Relaxed structures from a DFT study of atomic Cl adsorbed on fluorinated monoclinic ZrO2(001), with 7.5 bridging F per nm²

They can include metastable forms and reference structures, such as a clean host or a free molecule. Learned potentials proposed many of the starting structures, and made any amorphous part.

A slab (ClF16O56Zr32, net moment 1 μB), relaxed in r2SCAN+rVV10 with the first 28 atoms held:
105
Lattice="10.2553 0 0 0 10.4642 0 0 0 27" pbc="T T F"
F 4.083 1.177 5
F 9.21 1.177 5.001
F 4.082 6.41 5.001
F 9.21 6.41 5
O 4.286 3.775 5.25
O 9.414 3.775 5.249
O 4.287 9.007 5.25
O 9.413 9.007 5.25
F 1.43 0.992 5.605
F 6.557 0.99 5.606
F 1.429 6.222 5.605
F 6.558 6.223 5.606
Zr 3.063 4.962 6.159
Zr 8.192 4.962 6.159
Zr 3.063 10.194 6.159
Zr 8.191 10.194 6.16
Zr 0.015 2.413 6.381
Zr 5.142 2.413 6.381
Zr 0.015 7.645 6.381
Zr 5.143 7.645 6.382
O 1.687 3.578 6.772
O 6.816 3.578 6.772
O 1.687 8.81 6.772
O 6.815 8.811 6.773
O 3.662 1.249 7.48
O 8.789 1.249 7.48
O 3.662 6.481 7.479
O 8.79 6.48 7.48
O 4.072 3.918 7.793
O 9.199 3.919 7.795
O 4.069 9.151 7.798
O 9.202 9.151 7.797
O 0.894 1.598 8.279
O 6.02 1.598 8.275
O 0.891 6.832 8.277
O 6.022 6.83 8.276
Zr 2.494 2.802 8.704
Zr 7.62 2.799 8.7
Zr 2.489 8.037 8.706
Zr 7.623 8.032 8.703
Zr 4.766 0.228 9.134
Zr 9.901 0.227 9.138
Zr 4.767 5.46 9.13
Zr 9.889 5.462 9.133
O 1.281 4.24 9.496
O 6.412 4.24 9.494
O 1.291 9.477 9.508
O 6.416 9.475 9.49
O 3.194 1.333 10.101
O 8.329 1.335 10.087
O 3.195 6.566 10.085
O 8.325 6.566 10.088
O 3.651 3.882 10.38
O 8.777 3.884 10.389
O 3.655 9.119 10.397
O 8.786 9.116 10.389
O 0.436 0.973 10.996
O 5.567 0.971 10.975
O 0.439 6.21 10.979
O 5.557 6.201 10.983
Zr 2.098 5.002 11.327
Zr 7.206 4.983 11.345
Zr 7.218 10.216 11.34
Zr 2.1 10.227 11.369
Zr 4.351 2.408 11.777
Zr 9.465 2.417 11.766
Zr 4.357 7.661 11.777
Zr 9.489 7.654 11.776
O 0.827 3.624 12.187
O 5.958 3.604 12.185
O 0.86 8.83 12.189
O 5.988 8.821 12.172
O 2.751 1.314 12.736
O 7.893 1.294 12.689
O 2.772 6.541 12.688
O 7.901 6.528 12.688
O 3.191 3.987 12.966
O 8.315 3.962 12.991
O 3.23 9.216 13.01
O 8.339 9.202 12.984
O 5.138 1.643 13.67
O 0.003 1.681 13.712
O 0.01 6.899 13.72
O 5.148 6.884 13.712
Zr 1.669 2.849 14.034
Zr 6.821 2.786 14.097
Zr 1.717 8.025 14.087
Zr 6.845 8.019 14.079
Zr 8.907 0.262 14.328
Zr 3.784 5.495 14.322
Zr 8.894 5.497 14.326
Zr 3.81 0.27 14.408
F 5.433 4.243 14.834
F 0.312 4.274 14.839
F 5.455 9.448 14.803
F 0.317 9.492 14.824
O 7.677 1.438 15.242
O 2.54 6.644 15.24
O 7.67 6.668 15.248
O 2.37 1.388 15.261
F 2.783 3.975 15.435
F 7.904 4.027 15.469
F 2.767 9.228 15.477
F 7.916 9.257 15.463
Cl 4.27 1.324 16.712

A slab (ClF16O56Zr32, net moment 1 μB), relaxed in r2SCAN+rVV10 with the first 28 atoms held:
105
Lattice="10.2553 0 0 0 10.4642 0 0 0 27" pbc="T T F"
F 4.083 1.177 5
F 9.21 1.177 5.001
F 4.082 6.41 5.001
F 9.21 6.41 5
O 4.286 3.775 5.25
O 9.414 3.775 5.249
O 4.287 9.007 5.25
O 9.413 9.007 5.25
F 1.43 0.992 5.605
F 6.557 0.99 5.606
F 1.429 6.222 5.605
F 6.558 6.223 5.606
Zr 3.063 4.962 6.159
Zr 8.192 4.962 6.159
Zr 3.063 10.194 6.159
Zr 8.191 10.194 6.16
Zr 0.015 2.413 6.381
Zr 5.142 2.413 6.381
Zr 0.015 7.645 6.381
Zr 5.143 7.645 6.382
O 1.687 3.578 6.772
O 6.816 3.578 6.772
O 1.687 8.81 6.772
O 6.815 8.811 6.773
O 3.662 1.249 7.48
O 8.789 1.249 7.48
O 3.662 6.481 7.479
O 8.79 6.48 7.48
O 4.072 3.92 7.793
O 9.199 3.918 7.793
O 4.064 9.149 7.813
O 9.205 9.151 7.794
O 0.894 1.603 8.279
O 6.02 1.597 8.275
O 0.89 6.837 8.279
O 6.022 6.829 8.274
Zr 2.496 2.804 8.701
Zr 7.621 2.797 8.7
Zr 2.479 8.043 8.722
Zr 7.621 8.034 8.695
Zr 4.767 0.229 9.134
Zr 9.914 0.224 9.138
Zr 4.758 5.468 9.134
Zr 9.891 5.457 9.128
O 1.284 4.245 9.49
O 6.403 4.24 9.493
O 1.312 9.492 9.514
O 6.415 9.473 9.487
O 3.203 1.332 10.083
O 8.336 1.333 10.085
O 3.193 6.581 10.103
O 8.327 6.571 10.082
O 3.645 3.889 10.377
O 8.772 3.889 10.381
O 8.787 9.113 10.375
O 3.662 9.136 10.461
O 0.439 0.961 10.999
O 5.574 0.969 10.975
O 0.44 6.209 10.973
O 5.55 6.211 10.985
Zr 2.088 4.989 11.338
Zr 7.198 4.978 11.339
Zr 7.212 10.208 11.333
Zr 2.125 10.266 11.413
Zr 9.473 7.645 11.738
Zr 4.352 2.411 11.762
Zr 9.473 2.417 11.759
Zr 4.355 7.66 11.804
O 0.837 3.614 12.169
O 5.962 3.621 12.195
O 0.867 8.818 12.165
O 6 8.791 12.165
O 7.877 1.285 12.681
O 2.768 1.373 12.671
O 2.757 6.533 12.734
O 7.921 6.509 12.678
O 8.326 3.947 12.981
O 3.223 4 12.972
O 8.355 9.185 12.965
O 3.19 9.236 13.16
O 5.136 1.686 13.671
O 10.225 1.689 13.682
O 5.175 6.816 13.71
O 0.028 6.879 13.693
Zr 1.657 8.055 14.012
Zr 1.695 2.755 14.054
Zr 6.841 2.771 14.09
Zr 6.894 7.981 14.068
Zr 8.902 0.263 14.31
Zr 3.83 5.449 14.307
Zr 8.927 5.452 14.316
Zr 3.928 0.359 14.622
F 0.335 4.259 14.838
F 5.501 9.321 14.755
F 0.365 9.532 14.782
F 5.445 4.238 14.851
O 2.318 1.319 15.205
O 7.683 1.421 15.238
O 7.715 6.629 15.242
O 2.547 6.686 15.303
F 2.793 4.009 15.441
F 7.982 9.217 15.444
F 7.92 4.003 15.462
F 4.776 0.822 16.277
Cl 2.837 8.826 16.257
